Relaxed structures from a DFT study of ZnEt2 adsorbed on fluorinated rutile SnO2(110), with 4.7 terminal F and 4.7 bridging F per nm²

They can include metastable forms and reference structures, such as a clean host or a free molecule. Learned potentials proposed many of the starting structures, and made any amorphous part.

A slab (C4F24H10O84Sn48Zn), relaxed in r2SCAN+rVV10 with the first 78 atoms held:
171
Lattice="11.7086 0 0 4.0184 10.9974 0 0 0 38" pbc="T T F"
F 2.622 1.834 5.001
F 5.241 3.667 5.001
F 7.865 5.499 5.001
F 10.487 7.33 5.001
F 13.108 9.16 5.001
F 4.019 10.996 5
F 7.162 0.92 5.77
F 9.783 2.751 5.77
F 12.404 4.586 5.769
F 3.317 6.419 5.77
F 5.939 8.251 5.77
F 8.559 10.085 5.769
Sn 11.705 0.003 6.897
Sn 2.618 1.837 6.897
Sn 5.239 3.67 6.898
Sn 7.86 5.502 6.898
Sn 10.481 7.336 6.897
Sn 13.102 9.168 6.897
O 9.626 0.186 7.003
O 4.697 1.655 7.011
O 12.247 2.019 7.004
O 7.318 3.487 7.01
O 3.159 3.853 7.006
O 9.939 5.321 7.011
O 5.781 5.686 7.006
O 12.559 7.154 7.012
O 8.402 7.519 7.005
O 3.473 8.987 7.01
O 11.023 9.352 7.005
O 6.094 10.82 7.011
Sn 5.851 0.004 7.1
Sn 8.472 1.837 7.101
Sn 11.093 3.67 7.098
Sn 13.714 5.503 7.1
Sn 4.627 7.336 7.1
Sn 7.248 9.169 7.099
O 7.161 0.921 8.353
O 9.782 2.755 8.352
O 12.402 4.587 8.352
O 3.316 6.42 8.352
O 5.937 8.254 8.352
O 8.558 10.087 8.352
O 11.704 0.006 8.982
O 2.617 1.838 8.983
O 5.239 3.671 8.984
O 7.86 5.503 8.984
O 10.481 7.336 8.983
O 13.102 9.17 8.983
Sn 1.308 0.92 10.277
Sn 3.929 2.753 10.277
Sn 6.55 4.586 10.278
Sn 9.171 6.419 10.278
Sn 11.792 8.252 10.277
Sn 14.413 10.085 10.277
O 9.217 0.771 10.363
Sn 7.162 0.921 10.416
O 5.106 1.071 10.364
O 11.839 2.604 10.364
Sn 9.783 2.753 10.415
O 7.727 2.903 10.363
O 2.751 4.437 10.364
Sn 12.404 4.586 10.414
O 10.348 4.736 10.364
O 5.373 6.27 10.362
Sn 3.317 6.42 10.415
O 12.969 6.569 10.362
O 7.994 8.103 10.363
Sn 5.938 8.252 10.415
O 3.882 8.402 10.363
O 10.614 9.936 10.362
Sn 8.559 10.085 10.415
O 6.503 10.235 10.362
O 11.706 0.004 11.594
O 2.618 1.837 11.595
O 5.239 3.671 11.595
O 7.86 5.504 11.595
O 10.482 7.336 11.595
O 13.102 9.169 11.594
O 7.17 0.927 12.456
O 9.791 2.761 12.468
O 12.403 4.589 12.471
O 3.314 6.421 12.471
O 5.927 8.248 12.468
O 8.549 10.08 12.456
Sn 11.706 0.005 13.63
Sn 2.616 1.838 13.629
Sn 5.239 3.672 13.629
Sn 7.859 5.503 13.633
Sn 10.479 7.335 13.627
Sn 13.103 9.17 13.625
Sn 5.85 0.005 13.729
O 9.65 0.156 13.717
O 4.675 1.686 13.715
O 12.271 1.986 13.726
O 7.296 3.52 13.722
O 3.184 3.818 13.73
O 9.914 5.355 13.731
O 5.804 5.652 13.728
O 12.534 7.19 13.736
O 8.423 7.486 13.716
O 3.449 9.022 13.73
O 11.044 9.32 13.713
O 6.072 10.851 13.722
Sn 8.483 1.845 13.762
Sn 11.097 3.673 13.789
Sn 13.714 5.504 13.784
Sn 4.623 7.334 13.79
Sn 7.237 9.161 13.763
O 7.157 0.911 15.062
O 9.777 2.747 15.11
O 12.404 4.586 15.106
O 3.316 6.419 15.106
O 5.946 8.257 15.11
O 8.57 10.085 15.064
O 11.705 0.011 15.727
O 2.627 1.821 15.725
O 5.252 3.655 15.724
O 7.856 5.508 15.73
O 10.456 7.359 15.723
O 13.086 9.198 15.719
Sn 11.798 8.243 16.937
Sn 1.304 0.928 16.971
Sn 3.921 2.765 16.955
Sn 6.544 4.593 16.97
Sn 9.169 6.417 16.974
Sn 14.415 10.086 16.961
Sn 7.16 0.933 17.091
O 5.086 1.093 17.139
O 11.858 2.573 17.121
O 7.689 2.921 17.14
O 2.773 4.408 17.11
O 10.321 4.769 17.12
O 5.393 6.241 17.123
O 12.944 6.602 17.094
O 3.858 8.439 17.108
Sn 8.551 10.086 17.094
O 6.502 10.278 17.148
O 9.212 0.73 17.15
Sn 9.785 2.757 17.188
Sn 12.404 4.589 17.183
Sn 3.313 6.422 17.183
O 8.03 8.092 17.154
Sn 5.931 8.252 17.188
O 10.634 9.914 17.188
F 11.7 0.005 18.326
F 2.635 1.835 18.331
F 5.237 3.651 18.329
F 7.856 5.502 18.328
F 10.489 7.36 18.333
F 13.087 9.165 18.325
F 7.047 0.884 19.122
F 9.734 2.702 19.106
F 12.396 4.6 19.097
F 3.297 6.447 19.097
F 5.971 8.295 19.105
F 8.666 10.157 19.133
H 11.499 8.701 20.248
Zn 10.16 10.598 20.292
H 13.092 10.734 20.46
H 3.807 1.227 20.795
H 5.238 2.269 20.97
C 11.54 9.369 21.12
C 12.827 10.102 21.311
H 13.64 9.369 21.412
C 4.609 1.53 21.468
C 5.387 0.365 22.014
H 11.121 8.895 22.002
H 12.823 10.712 22.214
H 4.13 2.049 22.315
H 8.817 10.544 22.423
H 6.245 0.611 22.633

A slab (C4F24H10O84Sn48Zn), relaxed in r2SCAN+rVV10 with the first 78 atoms held:
171
Lattice="11.7086 0 0 4.0184 10.9974 0 0 0 38" pbc="T T F"
F 2.622 1.834 5.001
F 5.241 3.667 5.001
F 7.865 5.499 5.001
F 10.487 7.33 5.001
F 13.108 9.16 5.001
F 4.019 10.996 5
F 7.162 0.92 5.77
F 9.783 2.751 5.77
F 12.404 4.586 5.769
F 3.317 6.419 5.77
F 5.939 8.251 5.77
F 8.559 10.085 5.769
Sn 11.705 0.003 6.897
Sn 2.618 1.837 6.897
Sn 5.239 3.67 6.898
Sn 7.86 5.502 6.898
Sn 10.481 7.336 6.897
Sn 13.102 9.168 6.897
O 9.626 0.186 7.003
O 4.697 1.655 7.011
O 12.247 2.019 7.004
O 7.318 3.487 7.01
O 3.159 3.853 7.006
O 9.939 5.321 7.011
O 5.781 5.686 7.006
O 12.559 7.154 7.012
O 8.402 7.519 7.005
O 3.473 8.987 7.01
O 11.023 9.352 7.005
O 6.094 10.82 7.011
Sn 5.851 0.004 7.1
Sn 8.472 1.837 7.101
Sn 11.093 3.67 7.098
Sn 13.714 5.503 7.1
Sn 4.627 7.336 7.1
Sn 7.248 9.169 7.099
O 7.161 0.921 8.353
O 9.782 2.755 8.352
O 12.402 4.587 8.352
O 3.316 6.42 8.352
O 5.937 8.254 8.352
O 8.558 10.087 8.352
O 11.704 0.006 8.982
O 2.617 1.838 8.983
O 5.239 3.671 8.984
O 7.86 5.503 8.984
O 10.481 7.336 8.983
O 13.102 9.17 8.983
Sn 1.308 0.92 10.277
Sn 3.929 2.753 10.277
Sn 6.55 4.586 10.278
Sn 9.171 6.419 10.278
Sn 11.792 8.252 10.277
Sn 14.413 10.085 10.277
O 9.217 0.771 10.363
Sn 7.162 0.921 10.416
O 5.106 1.071 10.364
O 11.839 2.604 10.364
Sn 9.783 2.753 10.415
O 7.727 2.903 10.363
O 2.751 4.437 10.364
Sn 12.404 4.586 10.414
O 10.348 4.736 10.364
O 5.373 6.27 10.362
Sn 3.317 6.42 10.415
O 12.969 6.569 10.362
O 7.994 8.103 10.363
Sn 5.938 8.252 10.415
O 3.882 8.402 10.363
O 10.614 9.936 10.362
Sn 8.559 10.085 10.415
O 6.503 10.235 10.362
O 11.706 0.004 11.594
O 2.618 1.837 11.595
O 5.239 3.671 11.595
O 7.86 5.504 11.595
O 10.482 7.336 11.595
O 13.102 9.169 11.594
O 7.148 0.916 12.459
O 9.792 2.765 12.459
O 12.416 4.593 12.469
O 3.324 6.415 12.474
O 5.94 8.244 12.474
O 8.549 10.077 12.47
Sn 11.705 0.003 13.632
Sn 2.614 1.835 13.634
Sn 5.235 3.664 13.617
Sn 7.868 5.505 13.618
Sn 10.485 7.34 13.635
Sn 13.104 9.169 13.632
O 9.646 0.158 13.717
O 4.671 1.682 13.722
Sn 8.473 1.836 13.721
O 12.265 1.988 13.73
O 7.296 3.52 13.729
O 3.184 3.816 13.736
O 9.923 5.355 13.721
O 12.54 7.189 13.738
O 8.429 7.484 13.736
O 3.448 9.021 13.74
O 11.047 9.324 13.731
O 6.068 10.851 13.737
Sn 11.107 3.681 13.764
Sn 2.012 5.505 13.792
O 5.811 5.644 13.769
Sn 4.628 7.335 13.79
Sn 7.245 9.165 13.793
Sn 9.854 10.993 13.767
O 7.168 0.945 15.078
O 9.758 2.756 15.075
O 12.402 4.577 15.12
O 3.317 6.419 15.115
O 5.939 8.253 15.115
O 8.569 10.082 15.121
O 11.678 0.034 15.739
O 2.615 1.827 15.736
O 5.25 3.613 15.717
O 7.913 5.475 15.721
O 10.491 7.335 15.739
O 13.083 9.204 15.739
Sn 6.516 4.636 16.863
Sn 1.315 0.902 16.982
Sn 3.923 2.737 16.979
Sn 9.189 6.42 16.986
Sn 11.807 8.239 16.983
Sn 14.419 10.077 16.983
Sn 7.154 0.868 17.097
Sn 9.836 2.742 17.092
O 2.791 4.396 17.132
O 5.388 6.25 17.092
O 12.957 6.594 17.136
O 8.017 8.051 17.138
O 3.859 8.432 17.128
O 6.484 10.256 17.133
O 9.222 0.763 17.202
O 5.109 1.098 17.15
O 11.861 2.559 17.178
Sn 12.425 4.587 17.2
O 10.322 4.743 17.151
Sn 3.316 6.424 17.194
Sn 5.933 8.257 17.194
O 10.65 9.9 17.182
Sn 8.551 10.066 17.201
O 7.691 2.955 17.315
F 11.694 0.008 18.345
F 2.629 1.823 18.345
F 5.317 3.664 18.341
F 10.495 7.321 18.348
F 13.104 9.18 18.345
F 7.842 5.419 18.355
F 12.359 4.56 19.119
F 3.365 6.366 19.109
F 5.956 8.202 19.109
F 8.596 10.128 19.119
F 7.14 1.129 19.164
F 9.602 2.838 19.152
Zn 7.692 2.96 19.384
H 6.797 4.294 20.226
H 5.554 2.027 20.882
H 4.569 3.497 20.925
H 9.384 4.627 20.91
C 6.672 3.872 21.275
H 8.26 2.33 21.402
C 5.429 2.997 21.369
H 6.497 4.843 21.751
C 7.959 3.281 21.882
C 9.122 4.264 21.907
H 10.018 3.801 22.317
H 5.209 2.808 22.421
H 8.87 5.131 22.519
H 7.702 2.964 22.897

A slab (C4F24H10O84Sn48Zn), relaxed in r2SCAN+rVV10 with the first 78 atoms held:
171
Lattice="11.7086 0 0 4.0184 10.9974 0 0 0 38" pbc="T T F"
F 2.622 1.834 5.001
F 5.241 3.667 5.001
F 7.865 5.499 5.001
F 10.487 7.33 5.001
F 13.108 9.16 5.001
F 4.019 10.996 5
F 7.162 0.92 5.77
F 9.783 2.751 5.77
F 12.404 4.586 5.769
F 3.317 6.419 5.77
F 5.939 8.251 5.77
F 8.559 10.085 5.769
Sn 11.705 0.003 6.897
Sn 2.618 1.837 6.897
Sn 5.239 3.67 6.898
Sn 7.86 5.502 6.898
Sn 10.481 7.336 6.897
Sn 13.102 9.168 6.897
O 9.626 0.186 7.003
O 4.697 1.655 7.011
O 12.247 2.019 7.004
O 7.318 3.487 7.01
O 3.159 3.853 7.006
O 9.939 5.321 7.011
O 5.781 5.686 7.006
O 12.559 7.154 7.012
O 8.402 7.519 7.005
O 3.473 8.987 7.01
O 11.023 9.352 7.005
O 6.094 10.82 7.011
Sn 5.851 0.004 7.1
Sn 8.472 1.837 7.101
Sn 11.093 3.67 7.098
Sn 13.714 5.503 7.1
Sn 4.627 7.336 7.1
Sn 7.248 9.169 7.099
O 7.161 0.921 8.353
O 9.782 2.755 8.352
O 12.402 4.587 8.352
O 3.316 6.42 8.352
O 5.937 8.254 8.352
O 8.558 10.087 8.352
O 11.704 0.006 8.982
O 2.617 1.838 8.983
O 5.239 3.671 8.984
O 7.86 5.503 8.984
O 10.481 7.336 8.983
O 13.102 9.17 8.983
Sn 1.308 0.92 10.277
Sn 3.929 2.753 10.277
Sn 6.55 4.586 10.278
Sn 9.171 6.419 10.278
Sn 11.792 8.252 10.277
Sn 14.413 10.085 10.277
O 9.217 0.771 10.363
Sn 7.162 0.921 10.416
O 5.106 1.071 10.364
O 11.839 2.604 10.364
Sn 9.783 2.753 10.415
O 7.727 2.903 10.363
O 2.751 4.437 10.364
Sn 12.404 4.586 10.414
O 10.348 4.736 10.364
O 5.373 6.27 10.362
Sn 3.317 6.42 10.415
O 12.969 6.569 10.362
O 7.994 8.103 10.363
Sn 5.938 8.252 10.415
O 3.882 8.402 10.363
O 10.614 9.936 10.362
Sn 8.559 10.085 10.415
O 6.503 10.235 10.362
O 11.706 0.004 11.594
O 2.618 1.837 11.595
O 5.239 3.671 11.595
O 7.86 5.504 11.595
O 10.482 7.336 11.595
O 13.102 9.169 11.594
O 7.154 0.914 12.456
O 9.793 2.759 12.456
O 12.415 4.591 12.468
O 3.319 6.417 12.471
O 5.939 8.249 12.471
O 8.551 10.077 12.467
Sn 11.708 0.003 13.629
Sn 2.617 1.836 13.631
Sn 5.239 3.668 13.625
Sn 7.863 5.504 13.627
Sn 10.483 7.335 13.633
Sn 13.104 9.167 13.628
O 9.649 0.155 13.714
O 4.673 1.685 13.717
Sn 8.474 1.837 13.729
O 12.269 1.987 13.721
O 7.298 3.518 13.712
O 3.184 3.817 13.732
O 9.919 5.352 13.715
O 5.808 5.648 13.737
O 12.538 7.187 13.726
O 8.428 7.484 13.73
O 3.449 9.021 13.728
O 11.046 9.319 13.723
O 6.071 10.852 13.724
Sn 11.104 3.677 13.763
Sn 2.01 5.504 13.79
Sn 4.628 7.335 13.784
Sn 7.246 9.166 13.79
Sn 9.859 10.993 13.761
O 7.167 0.931 15.06
O 9.772 2.754 15.065
O 12.395 4.582 15.11
O 3.317 6.42 15.105
O 5.938 8.253 15.106
O 8.565 10.091 15.109
O 11.699 0.018 15.725
O 2.616 1.829 15.727
O 5.257 3.639 15.718
O 7.888 5.48 15.723
O 10.488 7.327 15.73
O 13.093 9.183 15.724
Sn 6.545 4.595 16.935
Sn 1.31 0.911 16.974
Sn 3.926 2.751 16.96
Sn 9.174 6.42 16.974
Sn 11.8 8.245 16.968
Sn 14.423 10.073 16.956
O 9.238 0.747 17.134
Sn 7.163 0.909 17.087
O 5.111 1.109 17.147
O 11.839 2.559 17.149
Sn 9.791 2.75 17.097
O 2.775 4.398 17.106
O 5.399 6.235 17.091
O 12.95 6.597 17.124
O 8.023 8.069 17.118
O 3.862 8.428 17.112
O 10.654 9.916 17.135
O 6.486 10.264 17.125
O 7.711 2.926 17.184
Sn 12.411 4.585 17.188
O 10.311 4.743 17.161
Sn 3.321 6.415 17.182
Sn 5.939 8.248 17.184
Sn 8.559 10.081 17.188
F 11.688 0.005 18.33
F 2.625 1.835 18.326
F 5.254 3.67 18.323
F 7.853 5.48 18.333
F 10.487 7.337 18.328
F 13.103 9.188 18.329
F 7.276 0.958 19.11
F 9.682 2.66 19.146
F 12.373 4.544 19.105
F 3.34 6.384 19.097
F 5.953 8.23 19.097
F 8.62 10.133 19.107
H 6.913 4.077 20.109
Zn 8.223 2.198 20.316
H 5.277 2.128 20.535
C 6.856 3.515 21.052
H 12.219 10.32 21.137
C 5.559 2.834 21.321
H 4.759 3.587 21.356
H 6.745 0.042 21.835
H 7.298 4.066 21.876
H 9.625 1.21 22.008
C 11.843 10.929 21.958
C 8.535 1.246 22.08
H 5.558 2.318 22.282
H 8.21 1.881 22.897
H 11.994 10.362 22.889

A slab (C4F24H10O84Sn48Zn), relaxed in r2SCAN+rVV10 with the first 78 atoms held:
171
Lattice="11.7086 0 0 4.0184 10.9974 0 0 0 38" pbc="T T F"
F 2.622 1.834 5.001
F 5.241 3.667 5.001
F 7.865 5.499 5.001
F 10.487 7.33 5.001
F 13.108 9.16 5.001
F 4.019 10.996 5
F 7.162 0.92 5.77
F 9.783 2.751 5.77
F 12.404 4.586 5.769
F 3.317 6.419 5.77
F 5.939 8.251 5.77
F 8.559 10.085 5.769
Sn 11.705 0.003 6.897
Sn 2.618 1.837 6.897
Sn 5.239 3.67 6.898
Sn 7.86 5.502 6.898
Sn 10.481 7.336 6.897
Sn 13.102 9.168 6.897
O 9.626 0.186 7.003
O 4.697 1.655 7.011
O 12.247 2.019 7.004
O 7.318 3.487 7.01
O 3.159 3.853 7.006
O 9.939 5.321 7.011
O 5.781 5.686 7.006
O 12.559 7.154 7.012
O 8.402 7.519 7.005
O 3.473 8.987 7.01
O 11.023 9.352 7.005
O 6.094 10.82 7.011
Sn 5.851 0.004 7.1
Sn 8.472 1.837 7.101
Sn 11.093 3.67 7.098
Sn 13.714 5.503 7.1
Sn 4.627 7.336 7.1
Sn 7.248 9.169 7.099
O 7.161 0.921 8.353
O 9.782 2.755 8.352
O 12.402 4.587 8.352
O 3.316 6.42 8.352
O 5.937 8.254 8.352
O 8.558 10.087 8.352
O 11.704 0.006 8.982
O 2.617 1.838 8.983
O 5.239 3.671 8.984
O 7.86 5.503 8.984
O 10.481 7.336 8.983
O 13.102 9.17 8.983
Sn 1.308 0.92 10.277
Sn 3.929 2.753 10.277
Sn 6.55 4.586 10.278
Sn 9.171 6.419 10.278
Sn 11.792 8.252 10.277
Sn 14.413 10.085 10.277
O 9.217 0.771 10.363
Sn 7.162 0.921 10.416
O 5.106 1.071 10.364
O 11.839 2.604 10.364
Sn 9.783 2.753 10.415
O 7.727 2.903 10.363
O 2.751 4.437 10.364
Sn 12.404 4.586 10.414
O 10.348 4.736 10.364
O 5.373 6.27 10.362
Sn 3.317 6.42 10.415
O 12.969 6.569 10.362
O 7.994 8.103 10.363
Sn 5.938 8.252 10.415
O 3.882 8.402 10.363
O 10.614 9.936 10.362
Sn 8.559 10.085 10.415
O 6.503 10.235 10.362
O 11.706 0.004 11.594
O 2.618 1.837 11.595
O 5.239 3.671 11.595
O 7.86 5.504 11.595
O 10.482 7.336 11.595
O 13.102 9.169 11.594
O 7.153 0.913 12.456
O 9.792 2.759 12.455
O 12.415 4.592 12.467
O 3.319 6.418 12.471
O 5.939 8.249 12.471
O 8.551 10.077 12.468
Sn 11.707 0.003 13.628
Sn 2.618 1.836 13.633
Sn 5.238 3.668 13.627
Sn 7.862 5.503 13.625
Sn 10.483 7.337 13.631
Sn 13.104 9.167 13.629
O 9.648 0.155 13.714
O 4.674 1.685 13.715
Sn 8.472 1.836 13.729
O 12.27 1.988 13.722
O 7.296 3.518 13.712
O 3.184 3.817 13.73
O 9.919 5.353 13.717
O 5.807 5.648 13.737
O 12.538 7.187 13.724
O 8.428 7.484 13.732
O 3.449 9.021 13.729
O 11.046 9.32 13.721
O 6.071 10.852 13.727
Sn 11.105 3.678 13.761
Sn 13.719 5.505 13.789
Sn 4.628 7.335 13.784
Sn 7.246 9.166 13.79
Sn 9.859 10.994 13.763
O 7.165 0.932 15.065
O 9.772 2.753 15.06
O 12.396 4.583 15.109
O 3.316 6.42 15.106
O 5.937 8.253 15.105
O 8.566 10.093 15.111
O 11.696 0.019 15.724
O 2.624 1.829 15.73
O 5.252 3.638 15.723
O 7.883 5.477 15.718
O 10.49 7.335 15.728
O 13.092 9.181 15.725
Sn 6.543 4.595 16.936
Sn 1.311 0.912 16.968
Sn 3.927 2.752 16.974
Sn 9.174 6.422 16.96
Sn 11.8 8.247 16.974
Sn 14.422 10.073 16.956
O 9.233 0.745 17.135
Sn 7.162 0.913 17.098
O 11.844 2.562 17.135
Sn 9.794 2.749 17.087
O 2.773 4.399 17.118
O 10.31 4.746 17.147
O 5.396 6.235 17.092
O 12.948 6.596 17.125
O 8.022 8.069 17.106
O 3.864 8.431 17.112
O 10.657 9.921 17.149
O 6.483 10.263 17.124
O 5.111 1.109 17.161
O 7.711 2.927 17.185
Sn 12.408 4.586 17.188
Sn 3.32 6.417 17.183
Sn 5.94 8.247 17.183
Sn 8.558 10.079 17.189
F 11.687 0.012 18.329
F 2.615 1.833 18.328
F 5.263 3.671 18.333
F 7.855 5.49 18.324
F 10.481 7.33 18.326
F 13.107 9.187 18.33
F 7.284 0.986 19.147
F 9.71 2.659 19.11
F 12.338 4.547 19.107
F 3.331 6.399 19.097
F 5.963 8.22 19.097
F 8.609 10.101 19.106
H 6.913 4.074 20.118
Zn 8.222 2.194 20.318
H 9.311 4.932 20.532
H 10.925 1.211 21.131
C 7.465 3.932 21.058
C 8.555 4.912 21.321
H 8.126 5.924 21.356
H 10.758 2.821 21.841
H 6.797 3.71 21.885
H 8.659 0.527 22.001
C 10.486 1.77 21.957
C 9.006 1.562 22.078
H 9.044 4.735 22.28
H 10.965 1.423 22.885
H 8.524 2.084 22.897

A slab (C4F24H10O84Sn48Zn), relaxed in r2SCAN+rVV10 with the first 78 atoms held:
171
Lattice="11.7086 0 0 4.0184 10.9974 0 0 0 38" pbc="T T F"
F 2.622 1.834 5.001
F 5.241 3.667 5.001
F 7.865 5.499 5.001
F 10.487 7.33 5.001
F 13.108 9.16 5.001
F 4.019 10.996 5
F 7.162 0.92 5.77
F 9.783 2.751 5.77
F 12.404 4.586 5.769
F 3.317 6.419 5.77
F 5.939 8.251 5.77
F 8.559 10.085 5.769
Sn 11.705 0.003 6.897
Sn 2.618 1.837 6.897
Sn 5.239 3.67 6.898
Sn 7.86 5.502 6.898
Sn 10.481 7.336 6.897
Sn 13.102 9.168 6.897
O 9.626 0.186 7.003
O 4.697 1.655 7.011
O 12.247 2.019 7.004
O 7.318 3.487 7.01
O 3.159 3.853 7.006
O 9.939 5.321 7.011
O 5.781 5.686 7.006
O 12.559 7.154 7.012
O 8.402 7.519 7.005
O 3.473 8.987 7.01
O 11.023 9.352 7.005
O 6.094 10.82 7.011
Sn 5.851 0.004 7.1
Sn 8.472 1.837 7.101
Sn 11.093 3.67 7.098
Sn 13.714 5.503 7.1
Sn 4.627 7.336 7.1
Sn 7.248 9.169 7.099
O 7.161 0.921 8.353
O 9.782 2.755 8.352
O 12.402 4.587 8.352
O 3.316 6.42 8.352
O 5.937 8.254 8.352
O 8.558 10.087 8.352
O 11.704 0.006 8.982
O 2.617 1.838 8.983
O 5.239 3.671 8.984
O 7.86 5.503 8.984
O 10.481 7.336 8.983
O 13.102 9.17 8.983
Sn 1.308 0.92 10.277
Sn 3.929 2.753 10.277
Sn 6.55 4.586 10.278
Sn 9.171 6.419 10.278
Sn 11.792 8.252 10.277
Sn 14.413 10.085 10.277
O 9.217 0.771 10.363
Sn 7.162 0.921 10.416
O 5.106 1.071 10.364
O 11.839 2.604 10.364
Sn 9.783 2.753 10.415
O 7.727 2.903 10.363
O 2.751 4.437 10.364
Sn 12.404 4.586 10.414
O 10.348 4.736 10.364
O 5.373 6.27 10.362
Sn 3.317 6.42 10.415
O 12.969 6.569 10.362
O 7.994 8.103 10.363
Sn 5.938 8.252 10.415
O 3.882 8.402 10.363
O 10.614 9.936 10.362
Sn 8.559 10.085 10.415
O 6.503 10.235 10.362
O 11.706 0.004 11.594
O 2.618 1.837 11.595
O 5.239 3.671 11.595
O 7.86 5.504 11.595
O 10.482 7.336 11.595
O 13.102 9.169 11.594
O 7.153 0.911 12.459
O 9.797 2.76 12.46
O 12.412 4.595 12.471
O 3.314 6.427 12.473
O 5.931 8.257 12.473
O 8.546 10.079 12.469
Sn 11.708 0.01 13.618
Sn 2.622 1.839 13.633
Sn 5.239 3.672 13.632
Sn 7.858 5.504 13.633
Sn 10.479 7.332 13.634
Sn 13.096 9.168 13.619
O 9.648 0.156 13.725
O 4.679 1.687 13.73
Sn 8.473 1.84 13.721
O 12.273 1.992 13.723
O 7.298 3.517 13.718
O 3.186 3.821 13.737
O 9.915 5.348 13.731
O 5.806 5.651 13.74
O 12.535 7.189 13.738
O 8.423 7.483 13.739
O 11.041 9.318 13.723
O 6.069 10.856 13.737
Sn 11.107 3.679 13.769
Sn 13.717 5.507 13.791
Sn 4.626 7.337 13.786
O 3.444 9.028 13.763
Sn 7.242 9.167 13.792
Sn 9.856 10.99 13.763
O 7.188 0.918 15.072
O 9.776 2.728 15.083
O 12.393 4.591 15.122
O 3.316 6.421 15.112
O 5.934 8.254 15.113
O 8.56 10.095 15.117
O 11.688 0.061 15.721
O 2.62 1.847 15.733
O 5.267 3.64 15.738
O 7.88 5.466 15.739
O 10.473 7.334 15.737
O 13.057 9.205 15.725
Sn 14.447 10.041 16.886
Sn 1.314 0.937 16.977
Sn 3.92 2.772 16.98
Sn 6.545 4.594 16.983
Sn 9.157 6.432 16.983
Sn 11.776 8.255 16.979
Sn 7.105 0.93 17.086
Sn 9.791 2.805 17.105
O 2.769 4.415 17.125
O 5.396 6.239 17.123
O 12.949 6.625 17.138
O 8.005 8.076 17.132
O 3.863 8.421 17.107
O 10.638 9.928 17.14
O 6.464 10.273 17.127
O 5.081 1.114 17.17
O 11.836 2.578 17.156
O 7.72 2.908 17.206
Sn 12.411 4.608 17.201
O 10.313 4.771 17.182
Sn 3.323 6.412 17.187
Sn 5.938 8.248 17.19
Sn 8.537 10.083 17.196
O 9.251 0.722 17.341
F 11.66 0.004 18.341
F 2.611 1.851 18.34
F 5.248 3.667 18.343
F 7.859 5.491 18.345
F 10.47 7.354 18.344
F 13.107 9.262 18.362
F 7.299 0.816 19.15
F 12.372 4.568 19.118
F 3.307 6.443 19.105
F 5.896 8.293 19.109
F 8.602 10.108 19.114
F 9.787 2.566 19.174
Zn 9.194 0.747 19.421
H 14.491 10.908 20.296
H 14.187 8.351 20.412
H 4.108 8.976 20.641
H 12.139 9.948 20.892
C 14.812 8.959 21.063
H 8.468 1.568 21.312
C 14.243 10.351 21.264
C 12.771 10.39 21.673
H 3.152 8.461 22.035
H 14.84 10.939 21.969
C 8.264 0.785 22.065
H 7.187 0.803 22.218
H 12.662 9.72 22.53
H 8.763 1.13 22.971
